Relaxed structures: Fm-3m Cu(110) on Fd-3m La2Zr2O7(110)

9 cells of Cu(110) on 1 of La2Zr2O7(110), with [1-10] along [1-10]; the film is strained by +0.7% and +0.7% in the plane and −0.4% along its normal. The learned potential PET-MAD placed the film on the substrate, for up to three pairs of terminations. DFT then relaxed up to 6 Å on each side of the interface, with the rest of the substrate held and the rest of the film rigid, and the same atoms of each slab alone.

The interface (Cu90La20O70Zr20), relaxed in r2SCAN+rVV10:
200
Lattice="7.6252 0 0 0 10.7837 0 0 0 46.08" pbc="T T F"
O 1.7 8.136 6.975
O 5.925 8.134 6.98
La 3.809 9.623 7.203
Zr 0 9.255 7.3
O 1.493 0.008 7.527
O 6.132 0.007 7.526
O 3.814 0.68 8.848
La 1.927 6.744 8.98
La 5.697 6.744 8.975
O 3.81 8.34 9.014
Zr 1.81 1.202 9.144
Zr 5.815 1.199 9.143
O 0 2.134 9.069
O 3.813 5.228 9.058
O 0 5.549 9.127
O 0.003 8.571 9.133
O 2.254 2.711 10.52
O 5.368 2.712 10.516
O 1.597 10.747 10.666
O 6.027 10.748 10.667
Zr 3.811 4.118 10.826
La 7.624 4.053 10.821
Zr 0 9.361 11.047
La 3.812 9.314 11.056
O 2.242 5.39 11.33
O 5.381 5.387 11.335
O 1.597 8.108 11.308
O 6.028 8.105 11.304
O 3.813 0 12.866
La 1.906 1.348 12.866
La 5.719 1.348 12.866
O 0 2.696 12.866
O 3.813 3.158 12.866
O 0 5.854 12.866
Zr 1.906 6.74 12.866
Zr 5.719 6.74 12.866
O 3.813 7.626 12.866
O 0 10.322 12.866
O 2.233 5.392 14.445
O 5.392 5.392 14.445
O 1.579 8.088 14.445
O 6.046 8.088 14.445
La 0 4.044 14.772
Zr 3.813 4.044 14.772
Zr 0 9.436 14.772
La 3.813 9.436 14.772
O 1.579 0 15.099
O 6.046 0 15.099
O 2.233 2.696 15.099
O 5.392 2.696 15.099
O 3.813 0.462 16.678
Zr 1.906 1.348 16.678
Zr 5.719 1.348 16.678
O 0 2.234 16.678
O 3.813 4.93 16.678
O 0 5.392 16.678
La 1.906 6.74 16.678
La 5.719 6.74 16.678
O 3.813 8.088 16.678
O 0 8.55 16.678
O 1.579 0 18.258
O 6.046 0 18.258
O 2.233 2.696 18.258
O 5.392 2.696 18.258
La 0 4.044 18.584
Zr 3.813 4.044 18.584
Zr 0 9.436 18.584
La 3.813 9.436 18.584
O 2.233 5.392 18.911
O 5.392 5.392 18.911
O 1.579 8.088 18.911
O 6.046 8.088 18.911
O 3.813 0 20.491
La 1.906 1.348 20.491
La 5.719 1.348 20.491
O 0 2.696 20.491
O 3.813 3.158 20.491
O 0 5.854 20.491
Zr 1.906 6.74 20.491
Zr 5.719 6.74 20.491
O 3.813 7.626 20.491
O 0 10.322 20.491
O 2.233 5.382 22.033
O 5.392 5.382 22.033
O 1.587 8.099 22.057
O 6.038 8.099 22.057
La 3.812 9.332 22.331
Zr 0 9.361 22.347
La 0 4.061 22.51
Zr 3.813 4.119 22.508
O 1.598 10.769 22.724
O 6.027 10.769 22.723
O 2.253 2.715 22.828
O 5.373 2.715 22.828
Zr 1.828 1.263 24.209
Zr 5.797 1.263 24.209
O 0 5.515 24.228
O 0 2.14 24.267
O 3.813 5.161 24.283
O 3.813 8.222 24.287
O 0 8.649 24.258
O 3.812 0.629 24.437
La 1.943 6.681 24.355
La 5.683 6.683 24.354
O 1.475 0.109 25.92
O 6.15 0.109 25.92
Zr 0 9.342 26.138
La 3.812 9.639 26.127
O 1.728 8.15 26.271
O 5.897 8.15 26.271
Cu 1.337 0.627 27.903
Cu 6.29 0.627 27.903
Cu 1.257 4.192 28.067
Cu 3.814 4.182 28.068
Cu 6.371 4.192 28.067
Cu 1.344 7.684 28.093
Cu 6.284 7.684 28.093
Cu 3.814 0.729 28.293
Cu 3.814 7.6 28.3
Cu 0.001 2.363 29.154
Cu 2.507 2.452 29.232
Cu 5.121 2.452 29.232
Cu 0.001 9.582 29.162
Cu 2.525 5.872 29.306
Cu 5.103 5.872 29.306
Cu 0.001 5.955 29.253
Cu 2.565 9.576 29.262
Cu 5.063 9.576 29.262
Cu 1.275 0.589 30.415
Cu 6.353 0.589 30.415
Cu 1.246 4.151 30.549
Cu 6.382 4.151 30.549
Cu 1.27 7.765 30.497
Cu 6.358 7.765 30.497
Cu 3.814 0.598 30.617
Cu 3.814 4.144 30.57
Cu 3.814 7.756 30.615
Cu 0.001 2.346 31.745
Cu 0.001 9.583 31.729
Cu 2.532 2.371 31.776
Cu 5.095 2.371 31.776
Cu 0.001 5.965 31.782
Cu 2.537 5.954 31.797
Cu 5.09 5.954 31.797
Cu 2.527 9.572 31.781
Cu 5.101 9.572 31.781
Cu 1.266 0.575 32.984
Cu 3.814 0.574 33.041
Cu 6.361 0.575 32.984
Cu 1.27 4.158 33.025
Cu 3.814 4.162 33.036
Cu 6.358 4.158 33.025
Cu 1.264 7.772 32.997
Cu 3.814 7.77 33.036
Cu 6.364 7.772 32.997
Cu 0.001 2.371 34.281
Cu 2.543 2.371 34.281
Cu 5.085 2.371 34.281
Cu 0.001 5.966 34.281
Cu 2.543 5.966 34.281
Cu 5.085 5.966 34.281
Cu 0.001 9.56 34.281
Cu 2.543 9.56 34.281
Cu 5.085 9.56 34.281
Cu 1.273 0.574 35.512
Cu 3.815 0.574 35.512
Cu 6.357 0.574 35.512
Cu 1.273 4.168 35.512
Cu 3.815 4.168 35.512
Cu 6.357 4.168 35.512
Cu 1.273 7.763 35.512
Cu 3.815 7.763 35.512
Cu 6.357 7.763 35.512
Cu 0.006 2.371 36.739
Cu 2.548 2.371 36.739
Cu 5.09 2.371 36.739
Cu 0.006 5.966 36.739
Cu 2.548 5.966 36.739
Cu 5.09 5.966 36.739
Cu 0.006 9.56 36.739
Cu 2.548 9.56 36.739
Cu 5.09 9.56 36.739
Cu 1.276 0.572 38.035
Cu 3.818 0.572 38.035
Cu 6.359 0.572 38.035
Cu 1.276 4.166 38.035
Cu 3.818 4.166 38.035
Cu 6.359 4.166 38.035
Cu 1.276 7.761 38.035
Cu 3.818 7.761 38.035
Cu 6.359 7.761 38.035
Cu 0.004 2.369 39.157
Cu 2.546 2.369 39.157
Cu 5.088 2.369 39.157
Cu 0.004 5.963 39.157
Cu 2.546 5.963 39.157
Cu 5.088 5.963 39.157
Cu 0.004 9.558 39.157
Cu 2.546 9.558 39.157
Cu 5.088 9.558 39.157

The strained slab of Fm-3m Cu(110) alone (Cu90), relaxed in r2SCAN+rVV10:
90
Lattice="7.6252 0 0 0 10.7837 0 0 0 24" pbc="T T F"
Cu 1.275 0.588 6.465
Cu 3.817 0.588 6.464
Cu 6.359 0.588 6.465
Cu 1.275 4.183 6.465
Cu 3.817 4.183 6.465
Cu 6.358 4.183 6.465
Cu 1.275 7.774 6.465
Cu 3.817 7.774 6.465
Cu 6.359 7.774 6.465
Cu 0.004 2.385 7.58
Cu 2.546 2.385 7.58
Cu 5.087 2.385 7.58
Cu 0.004 5.979 7.582
Cu 2.546 5.979 7.582
Cu 5.087 5.979 7.582
Cu 0.004 9.573 7.579
Cu 2.546 9.573 7.578
Cu 5.088 9.573 7.578
Cu 1.274 0.587 8.879
Cu 3.816 0.587 8.878
Cu 6.358 0.587 8.879
Cu 1.274 4.182 8.88
Cu 3.816 4.182 8.88
Cu 6.358 4.182 8.88
Cu 1.274 7.778 8.879
Cu 3.816 7.778 8.879
Cu 6.358 7.778 8.88
Cu 0.002 2.385 10.116
Cu 2.544 2.385 10.115
Cu 5.085 2.384 10.115
Cu 0.002 5.98 10.116
Cu 2.544 5.98 10.116
Cu 5.085 5.98 10.116
Cu 0.002 9.574 10.116
Cu 2.544 9.575 10.115
Cu 5.085 9.575 10.115
Cu 1.271 0.588 11.362
Cu 3.813 0.588 11.361
Cu 6.354 0.588 11.362
Cu 1.271 4.182 11.362
Cu 3.813 4.182 11.362
Cu 6.354 4.182 11.362
Cu 1.271 7.777 11.362
Cu 3.813 7.777 11.362
Cu 6.354 7.777 11.362
Cu 2.54 2.385 12.621
Cu 5.082 2.385 12.621
Cu 7.624 2.385 12.621
Cu 2.54 5.98 12.621
Cu 5.082 5.98 12.621
Cu 7.624 5.98 12.621
Cu 2.54 9.574 12.621
Cu 5.082 9.574 12.621
Cu 7.624 9.574 12.621
Cu 1.271 0.588 13.851
Cu 3.813 0.588 13.851
Cu 6.354 0.588 13.851
Cu 1.271 4.182 13.851
Cu 3.813 4.182 13.851
Cu 6.354 4.182 13.851
Cu 1.271 7.777 13.851
Cu 3.813 7.777 13.851
Cu 6.354 7.777 13.851
Cu 0.004 2.385 15.079
Cu 2.546 2.385 15.079
Cu 5.087 2.385 15.079
Cu 0.004 5.98 15.079
Cu 2.546 5.98 15.079
Cu 5.087 5.98 15.079
Cu 0.004 9.575 15.079
Cu 2.546 9.575 15.079
Cu 5.087 9.575 15.079
Cu 1.274 0.586 16.375
Cu 3.815 0.586 16.375
Cu 6.357 0.586 16.375
Cu 1.274 4.181 16.375
Cu 3.815 4.181 16.375
Cu 6.357 4.181 16.375
Cu 1.274 7.775 16.375
Cu 3.815 7.775 16.375
Cu 6.357 7.775 16.375
Cu 0.002 2.383 17.496
Cu 2.544 2.383 17.496
Cu 5.085 2.383 17.496
Cu 0.002 5.978 17.496
Cu 2.544 5.978 17.496
Cu 5.085 5.978 17.496
Cu 0.002 9.572 17.496
Cu 2.544 9.572 17.496
Cu 5.085 9.572 17.496
